Relaxed structures: amorphous Ni48Mo31La16P5

A learned potential made each cell by melting and quenching, and DFT then relaxed it at 0 K.

A cell of the glass, with its volume free (La15Mo30Ni46P5), relaxed in r2SCAN:
96
Lattice="11.5728 0 0 0 11.5728 0 0 0 11.5728" pbc="T T T"
Ni 0.055 11.177 0.138
Mo 7.605 4.773 0.151
Ni 9.075 6.889 0.273
Ni 10.212 8.999 0.326
Mo 4.956 2.93 0.36
Ni 0.052 6.801 0.384
La 7.699 10.737 0.388
Mo 10.21 4.632 0.715
Mo 1.299 4.709 0.902
Ni 4.218 0.546 1.048
La 3.95 8.885 1.219
Mo 0.124 2.356 1.65
Ni 3.718 4.945 1.588
La 7.977 2.381 1.826
Mo 0.673 9.019 1.806
Mo 1.884 11.541 1.851
Ni 2.089 6.94 1.972
La 6.983 7.497 1.967
Ni 6.124 4.568 2.127
Mo 2.753 2.624 2.301
Mo 10.253 7.521 2.429
Ni 8.727 5.373 2.495
La 10.262 11.165 2.647
Ni 5.139 2.045 2.688
Ni 11.347 5.189 2.966
Ni 4.665 6.454 3.092
Ni 3.719 0.133 3.548
Mo 2.4 5.241 3.684
La 6.443 11.205 3.704
Ni 4.576 4.124 3.873
Ni 0.788 7.32 3.851
Mo 1.842 9.904 3.905
P 8.808 8.765 4.015
Mo 1.224 1.12 4.053
Ni 10.915 9.126 4.443
Ni 6.52 2.432 4.49
La 9.921 2.843 4.528
Ni 3.055 7.682 4.472
Ni 0.945 3.673 4.69
Mo 3.454 2.243 4.819
P 5.21 7.715 4.81
La 6.99 5.287 4.871
Ni 4.507 9.775 5.125
Ni 7.029 8.834 5.191
Ni 8.894 10.712 5.21
La 10.242 6.332 5.448
P 0.07 10.964 5.461
Ni 4.383 5.804 5.643
Ni 5.139 0.663 5.752
Ni 1.56 6.086 5.789
Mo 2.704 11.314 5.984
Mo 1.25 8.609 6.097
Ni 5.252 3.305 6.269
Ni 2.825 4.032 6.339
Mo 7.831 1.767 6.51
Ni 10.25 0.621 6.674
Mo 1.048 1.816 6.669
Ni 6.987 10.865 6.724
P 8.661 4.135 6.937
Ni 3.629 1.852 7.314
Mo 0.458 4.464 7.316
La 9.617 9.575 7.519
Ni 4.679 10.693 7.59
Ni 0.689 10.813 7.561
Ni 0.209 7.012 7.678
La 6.112 8.355 7.842
P 2.656 9.61 7.771
La 3.135 6.498 8
Mo 5.975 1.188 8.078
Mo 10.337 2.79 8.091
Mo 1.973 3.069 8.697
La 6.061 4.336 8.733
Mo 8.668 1.077 8.91
Mo 2.66 0.218 8.956
La 9.563 6.081 9.227
Mo 0.085 0.814 9.335
Ni 7.196 10.724 9.317
Ni 3.747 9.33 9.621
Ni 4.147 2.262 9.693
Ni 1.024 5.69 9.711
La 0.739 8.816 9.967
Ni 8.851 3.378 10.232
Ni 4.573 7.115 10.178
Ni 9.729 10.691 10.165
Ni 8.359 8.678 10.277
Mo 4.85 11.487 10.316
Mo 0.019 3.611 10.382
Ni 6.939 6.818 10.539
Mo 6.767 1.846 10.559
Ni 5.926 9.061 10.589
Mo 3.106 4.408 10.738
Mo 10.16 1.586 11.237
Ni 2.493 10.822 11.22
Ni 2.51 6.773 11.281
Mo 1.808 1.802 11.392
Ni 5.302 5.465 11.553

A cell of the glass, with its volume free (La17Mo32Ni50P5), relaxed in r2SCAN:
104
Lattice="12.0145 0 0 0 12.0145 0 0 0 12.0145" pbc="T T T"
Ni 1.198 4.487 0.049
Mo 10.182 10.515 0.12
La 11.593 1.694 0.249
Mo 5.388 5.152 0.169
Mo 10.858 7.826 0.335
Mo 0.889 10.04 0.424
Mo 10.936 5.223 0.478
Mo 8.279 6.071 0.453
Ni 8.389 8.643 0.487
Ni 5.722 9.428 0.549
Mo 1.587 7.156 0.655
Ni 4.415 11.305 0.837
Ni 8.65 2.114 1.37
Ni 7.233 3.99 1.381
Mo 6.206 7.366 1.553
Ni 3.53 1.332 1.731
Mo 3.426 8.739 1.786
Mo 8.82 11.838 1.82
Mo 3.415 5.722 1.861
Mo 2.064 3.328 1.96
Ni 4.738 3.449 2.037
Ni 6.283 11.758 2.145
Mo 2.408 11.167 2.188
Mo 9.767 3.966 2.298
Mo 0.333 5.912 2.483
Mo 10.245 9.336 2.523
Mo 9.307 6.951 2.562
Mo 7.565 9.635 2.625
Mo 11.632 11.399 2.639
Ni 5.863 5.387 2.805
Mo 0.806 8.825 2.953
Ni 10.345 1.611 3.058
Ni 5.165 9.904 3.064
Mo 1.153 1.28 3.153
Ni 11.945 3.501 3.435
Ni 7.992 4.973 3.536
Ni 4.754 7.499 3.646
La 6.847 2.039 3.714
Ni 7.121 7.268 3.844
Ni 3.548 2.427 3.895
Mo 2.382 6.921 3.896
Ni 2.18 4.511 3.994
Ni 10.359 5.272 4.216
Ni 11.026 7.53 4.317
Ni 3.143 9.37 4.278
Mo 9.269 11.427 4.38
Ni 6.666 11.307 4.466
Ni 8.874 8.762 4.617
Ni 1.326 10.905 4.581
Ni 11.521 0.56 4.938
La 3.805 11.958 4.928
Ni 0.407 5.718 5.098
La 4.941 4.733 5.179
Mo 11.121 10.015 5.155
Mo 1.021 8.387 5.547
La 9.819 2.745 5.621
La 6.244 9.074 5.94
La 1.561 2.857 6.043
Ni 3.653 7.765 5.959
La 8.461 6.026 6.088
P 7.767 0.144 6.229
Ni 2.438 5.67 6.253
Ni 10.359 8.147 6.545
Ni 8.995 10.22 6.715
Ni 7.827 2.208 7.201
Ni 5.435 6.636 7.206
La 11.707 0.135 7.656
Ni 4.028 4.516 7.706
P 2.57 0.695 7.914
La 5.301 1.608 7.881
La 11.989 6.364 7.923
Ni 6.529 4.282 8.055
Ni 3.206 6.823 8.082
La 2.612 9.693 8.106
P 11.288 3.268 8.166
P 8.936 8.348 8.206
Ni 11.224 9.539 8.221
Ni 7.517 6.556 8.491
Mo 9.091 4.226 8.79
La 8.33 11.445 9.211
La 2.079 3.72 9.364
Ni 10.079 1.94 9.481
Mo 4.971 5.93 9.457
Ni 7.554 2.421 9.604
Ni 4.924 3.555 9.944
Ni 2.462 7.547 10.117
Ni 9.816 8.943 10.146
Ni 11.281 4.179 10.226
Mo 9.605 6.392 10.24
La 6.576 8.369 10.19
Ni 11.271 11.234 10.18
Mo 0.338 8.879 10.37
Mo 7.147 4.816 10.466
Ni 0.339 6.341 10.628
P 5.241 11.017 10.631
La 2.65 0.533 10.926
Ni 3.097 5.519 11.161
Ni 9.013 0.833 11.347
Mo 9.078 3.468 11.363
Mo 3.191 9.531 11.386
Ni 4.317 7.399 11.827
La 6.038 1.688 11.927
Ni 3.451 3.285 11.971
Ni 7.408 10.939 12.007

A cell of the glass, with its volume free (La15Mo30Ni46P5), relaxed in r2SCAN:
96
Lattice="11.5711 0 0 0 11.5711 0 0 0 11.5711" pbc="T T T"
Mo 9.66 5.945 0.229
Ni 0.55 5.164 0.77
La 6.284 0.402 0.863
P 10.033 1.779 0.87
Ni 0.675 2.493 0.872
Mo 2.88 4.24 0.922
Ni 7.107 7.685 0.959
La 3.156 9.566 1.013
Mo 5.982 3.771 1.172
Mo 4.917 6.398 1.202
P 1.464 0.575 1.509
Ni 10.274 3.771 1.684
Ni 8.964 0.026 1.813
Mo 3.41 1.993 1.923
Mo 8.003 5.302 1.898
La 0.239 8.3 2.07
Ni 2.337 6.348 2.211
Ni 5.33 9.069 2.255
Ni 9.095 7.598 2.361
Mo 8.064 2.454 2.482
Ni 7.74 9.554 2.619
Ni 10.594 5.813 2.81
Mo 4.559 4.745 3.098
Ni 4.44 11.45 3.215
Ni 5.622 2.169 3.296
Mo 6.572 7.16 3.264
Ni 7.134 0.056 3.543
La 1.235 3.799 3.457
Ni 1.977 11.548 3.489
La 10.6 0.678 3.641
Mo 3.889 7.264 3.798
Ni 6.881 4.406 4.044
Mo 9.344 3.936 4.099
Ni 8.616 6.195 4.375
Mo 3.199 9.564 4.353
Ni 3.364 1.811 4.482
P 0.684 9.879 4.497
Mo 5.847 9.456 4.668
Mo 7.694 2.019 5.027
La 9.061 8.917 5.024
Mo 5.399 0.477 5.333
La 0.545 6.88 5.304
Mo 5.095 3.425 5.478
Mo 6.201 6.475 5.669
Mo 3.719 5.619 5.892
Ni 7.578 11.161 6.016
P 2.588 3.106 6.219
Ni 1.649 9.228 6.434
Ni 9.552 5.785 6.489
Mo 3.87 8.022 6.53
La 1.139 0.33 6.599
Ni 3.835 10.578 6.599
La 10.872 3.442 6.749
Ni 9.27 1.2 6.845
Mo 7.417 4.359 6.768
Ni 3.919 1.511 6.972
Mo 6.12 8.992 7.137
Mo 6.733 1.971 7.374
Ni 1.871 4.828 7.392
Ni 8.011 7.286 7.471
Ni 1.362 7.221 7.706
Ni 10.381 7.66 7.732
Mo 4.542 3.997 7.899
Ni 5.618 11.391 7.936
Mo 5.754 6.238 8.225
La 9.019 10.486 8.201
Ni 0.271 9.4 8.279
Ni 11.278 5.467 8.353
Ni 3.281 6.284 8.689
Ni 2.961 0.214 8.803
Ni 10.789 1.584 8.752
Ni 8.706 2.676 8.783
Mo 8.823 5.198 9.016
Ni 4.811 1.762 9.094
La 3.361 9.218 9.193
La 1.94 2.649 9.456
Ni 6.81 8.18 9.468
Mo 6.453 3.568 9.649
Ni 7.123 0.891 9.669
Ni 9.008 7.478 9.72
P 6.43 10.312 9.663
Ni 1.526 5.04 9.949
La 0.223 7.402 10.279
Ni 4.769 7.247 10.419
Ni 4.695 11.356 10.428
Mo 10.674 3.884 10.465
Mo 4.301 4.825 10.459
Ni 9.272 1.089 10.592
La 0.196 11.369 10.561
Mo 6.976 5.887 10.83
Ni 2.766 0.726 11.313
Ni 4.557 2.378 11.276
Mo 8.334 3.417 11.383
Ni 2.662 6.608 11.419
Ni 5.696 9.206 11.42
La 8.797 9.463 11.508

A cell of the glass, with its volume free (La17Mo32Ni50P5), relaxed in r2SCAN:
104
Lattice="11.9162 0 0 0 11.9162 0 0 0 11.9162" pbc="T T T"
Ni 4.198 6.908 0.025
Ni 10.382 5.395 0.095
La 7.106 10.509 0.124
Mo 5.022 2.963 0.676
Ni 9.931 0.295 0.849
Mo 10.026 2.911 0.999
Mo 7.579 4.56 1.066
Ni 6.527 6.992 1.087
Mo 7.828 1.745 1.242
La 1.112 4.299 1.323
La 9.268 7.709 1.405
P 3.989 10.969 1.38
Ni 0.122 6.796 1.703
P 11.891 1.383 1.753
Mo 4.819 5.238 1.88
Ni 2.568 6.848 1.933
La 1.06 9.728 1.884
Ni 10.347 10.446 2.307
Mo 5.765 0.397 2.493
Ni 10.333 5.114 2.472
Ni 8.071 11.229 2.523
La 2.683 1.456 2.832
La 4.663 8.42 2.796
Ni 7.198 8.489 2.989
Mo 9.843 1.044 3.141
Mo 5.789 3.01 3.194
Mo 8.558 3.497 3.346
Mo 7.086 5.775 3.411
Mo 11.428 3.007 3.703
Mo 3.043 5.188 3.71
Ni 10.674 7.376 3.705
Ni 3.842 10.959 3.74
Ni 0.073 0.019 3.759
Ni 1.213 7.671 3.857
Ni 9.072 9.351 4.011
Ni 7.59 1.27 4.092
Mo 0.334 5.436 4.234
Ni 11.439 9.577 4.247
Ni 6.873 10.545 4.41
Ni 1.691 10.387 4.651
Ni 8.447 7.33 4.772
Mo 9.595 5.245 4.949
Mo 5.132 5.573 4.926
Mo 5.309 0.655 4.963
Mo 9.431 11.407 5.038
Ni 1.784 3.218 5.092
Ni 6.178 7.937 5.236
Mo 4.359 3.063 5.386
Mo 11.74 1.528 5.752
Mo 9.443 2.406 5.761
Mo 6.986 3.297 5.79
La 3.146 8.305 5.756
Ni 5.279 10.16 6.109
Ni 11.608 11.066 6.168
Ni 2.922 5.016 6.267
Ni 7.322 5.847 6.335
Ni 1.18 6.556 6.363
Mo 7.455 0.532 6.505
Mo 11.806 4.317 6.479
La 10.922 8.034 6.488
La 2.828 0.314 6.637
Ni 1.42 10.001 7.149
La 7.948 9.413 7.151
Ni 5.204 4.561 7.314
Mo 9.427 4.695 7.436
Ni 1.239 2.626 7.479
Ni 3.38 3.081 7.632
Mo 9.8 0.191 7.766
Mo 5.757 1.936 7.858
P 5.518 11.337 7.923
Ni 10.795 2.371 8.015
Ni 0.522 0.451 8.152
La 5.499 7.307 8.164
Ni 3.717 9.872 8.229
Ni 11.806 6.1 8.288
Ni 1.524 8.085 8.419
Mo 8.278 2.38 8.462
Ni 8.229 6.876 8.509
Ni 11.262 10.273 8.549
Mo 7.102 4.594 8.818
La 2.599 5.665 8.976
Ni 7.415 11.873 9.13
Ni 1.632 10.373 9.408
Ni 2.269 1.939 9.463
Ni 5.946 9.802 9.475
Mo 4.579 3.404 9.733
Ni 9.939 5.739 9.65
P 9.356 10.737 9.769
La 11.896 3.745 9.995
Ni 8.244 8.806 10.076
La 4.187 0.203 10.525
La 11.316 8.074 10.455
Ni 9.082 1.151 10.623
Mo 6.644 2.289 10.724
Mo 8.691 3.856 10.83
Ni 6.173 7.842 10.815
La 0.088 0.34 10.869
Ni 8.115 6.459 10.941
La 3.26 8.934 10.996
Mo 5.923 5.238 11.145
P 2.81 2.619 11.471
Ni 3.304 4.79 11.585
Ni 1.669 6.657 11.719
Ni 9.953 10.128 11.791

A cell of the glass, with its volume free (La15Mo30Ni46P5), relaxed in r2SCAN:
96
Lattice="11.5521 0 0 0 11.5521 0 0 0 11.5521" pbc="T T T"
Mo 9.749 9.878 0.187
Mo 1.182 2.427 0.26
Ni 7.819 0.292 0.57
Mo 9.969 1.446 0.613
Ni 3.599 2.567 0.597
Ni 5.797 1.712 0.685
Ni 0.243 4.976 0.929
Ni 10.466 7.526 0.942
La 6.825 8.872 1.232
Mo 0.306 0.005 1.395
Ni 9.826 3.815 1.353
Ni 5.637 3.967 1.404
Ni 1.366 7.409 1.438
P 5.495 6.219 1.54
Mo 2.271 9.793 1.758
La 2.772 4.84 2.096
La 4.867 11.337 2.226
Ni 0.157 2.848 2.328
Ni 9.323 11.032 2.292
Ni 3.827 7.572 2.359
Mo 2.311 1.501 2.601
Mo 11.418 9.247 2.636
La 8.2 5.675 2.691
Ni 9.096 8.591 2.738
Ni 4.616 2.454 2.924
La 7.744 1.807 3.149
Ni 10.838 0.893 3.532
Ni 5.119 4.936 3.498
La 11.533 6.056 3.638
Ni 9.993 3.347 3.769
Ni 7.397 10.489 3.763
Ni 2.013 8.185 3.9
Mo 1.487 10.864 4.021
P 7.624 8.416 4.354
Ni 3.287 6.114 4.568
Mo 0.866 2.523 4.658
Ni 3.323 3.567 4.681
Mo 9.896 10.357 4.668
La 4.649 9.015 4.82
Ni 5.538 0.15 4.929
Mo 3.074 0.87 5.039
Ni 9.52 7.578 5.08
P 8.409 3.726 5.353
Mo 0.143 8.843 5.634
Ni 9.644 1.756 5.71
Ni 1.56 4.758 5.735
La 6.102 5.901 5.664
Mo 0.166 0.357 5.927
La 5.64 2.626 5.902
Mo 10.764 4.052 6.13
Ni 11.426 6.45 6.536
Mo 2.285 7.095 6.474
Ni 7.635 8.105 6.524
Mo 2.136 9.889 6.559
Ni 2.321 2.629 6.822
Ni 3.608 4.876 6.906
Mo 8.891 5.673 6.859
La 7.553 10.978 6.987
Mo 9.907 8.28 7.544
Ni 9.861 0.207 7.562
P 5.788 8.511 7.585
Ni 1.636 0.547 7.918
Mo 11.281 2.338 7.936
Mo 8.777 2.997 7.923
Ni 0.043 10.248 7.873
Ni 6.624 4.439 8.078
Ni 4.955 6.516 8.07
Ni 3.612 8.494 8.053
La 4.359 11.389 8.121
Mo 1.221 4.63 8.213
Ni 4.372 3.053 8.262
Mo 0.834 7.934 8.503
Ni 6.599 2.111 8.762
Mo 10.397 5.442 8.764
Ni 2.736 6.296 8.942
Ni 2.001 10.11 9.223
Ni 9.794 10.082 9.318
Mo 2.238 2.359 9.459
La 7.648 7.036 9.538
Ni 5.659 9.038 9.655
Mo 9.089 0.994 9.779
Mo 0.189 0.292 10.095
Ni 10.177 7.862 10.058
Ni 4.566 1.613 10.182
Ni 7.607 10.229 10.244
P 6.644 0.656 10.334
Mo 10.865 3.309 10.329
La 4.628 4.777 10.295
Mo 0.579 6.512 10.641
Ni 1.95 4.515 10.762
La 3.485 8.165 10.994
La 7.652 3.566 11.107
Ni 5.117 10.866 11.078
Mo 2.554 0.094 11.2
Mo 0.538 9.276 11.199
Ni 9.794 5.578 11.26

A cell of the glass, with its volume free (La17Mo32Ni50P5), relaxed in r2SCAN:
104
Lattice="11.9487 0 0 0 11.9487 0 0 0 11.9487" pbc="T T T"
Ni 9.304 9.994 0.162
La 2.725 8.073 0.304
La 9.631 1.649 0.445
Mo 1.198 1.441 0.536
Mo 3.666 11.444 0.606
Mo 2.365 4.269 0.763
Ni 6.126 1.342 0.903
Ni 9.467 5.321 1.023
Mo 5.379 9.794 0.957
Ni 7.385 11.196 1.011
Ni 1.232 10.723 1.063
Mo 3.727 2.128 1.479
La 7.826 7.832 1.461
P 10.843 10.575 1.52
Ni 4.822 6.427 1.619
Mo 11.529 3.962 1.725
La 11.405 7.197 1.67
La 6.743 4.277 1.784
Ni 11.771 0.376 2.437
Ni 2.322 0.255 2.599
Ni 3.253 9.874 2.653
Ni 1.487 2.741 2.782
Mo 5.101 11.914 2.785
Ni 9.354 3.835 2.873
Mo 3.724 4.385 3.03
P 7.024 10.371 3.049
Ni 5.817 2.352 3.295
Mo 3.14 7.231 3.293
Mo 1.291 5.419 3.449
Mo 5.438 8.591 3.52
Ni 11.117 2.287 3.624
Ni 9.201 6.194 3.611
La 0.595 9.8 3.797
La 8.426 0.888 3.959
Ni 3.519 1.917 3.957
Ni 5.357 6.019 4.062
Ni 7.32 4.535 4.342
P 7.26 6.918 4.328
Mo 11.091 4.726 4.493
Mo 1.217 0.963 4.744
Mo 3.473 11.385 4.77
Ni 10.934 11.935 5.045
Mo 1.932 3.608 5.128
Ni 11.144 7.099 5.057
Ni 3.521 8.968 5.12
Ni 9.288 3.215 5.222
Mo 4.831 3.765 5.2
La 8.925 9.124 5.173
Ni 5.281 1.194 5.349
Mo 5.828 10.595 5.326
Mo 3.249 6.133 5.504
Ni 7.096 2.656 5.752
Mo 1.472 7.862 5.887
Mo 5.674 7.947 6.033
Mo 11.523 2.453 6.152
Mo 2.917 1.68 6.502
Ni 11.52 9.793 6.47
Mo 0.658 5.351 6.609
La 8.484 5.476 6.62
Mo 2.036 10.728 6.742
Ni 6.967 0.52 6.826
Ni 5.413 5.65 6.863
Ni 9.606 11.29 6.901
Ni 9.132 1.701 7.051
Ni 4.569 11.772 7.213
Ni 3.321 4.291 7.278
Mo 0.002 0.335 7.385
Ni 6.928 10.146 7.462
Mo 11.414 7.255 7.559
Mo 4.107 9.506 7.644
Mo 1.255 2.948 8.099
La 5.594 2.716 8.212
Ni 1.116 8.957 8.203
P 8.196 11.747 8.445
Ni 2.543 0.588 8.563
La 3.005 7.014 8.694
La 10.32 3.353 8.931
La 6.748 7.876 8.931
Ni 5.084 5.194 9.127
Ni 0.378 5.361 9.122
Ni 9.906 6.428 9.243
Ni 10.242 0.361 9.28
La 10.051 9.543 9.252
Ni 8.116 1.754 9.407
Mo 2.746 4.289 9.757
Ni 0.343 1.313 9.955
Ni 0.015 7.558 10.146
La 1.642 10.62 10.14
La 5.57 11.752 10.061
Ni 4.563 9.307 10.345
Mo 2.852 1.965 10.574
La 7.69 5.236 10.647
Ni 8.302 11.528 10.666
P 7.041 2.408 11.129
Mo 0.506 3.582 11.233
Ni 10.949 5.512 11.173
Ni 1.452 5.986 11.153
Ni 7.134 9.439 11.21
Ni 9.668 7.605 11.347
Mo 4.812 3.217 11.414
Ni 4.23 5.594 11.427
Ni 11.272 11.684 11.538
Ni 5.622 7.48 11.556
Ni 11.638 9.184 11.846
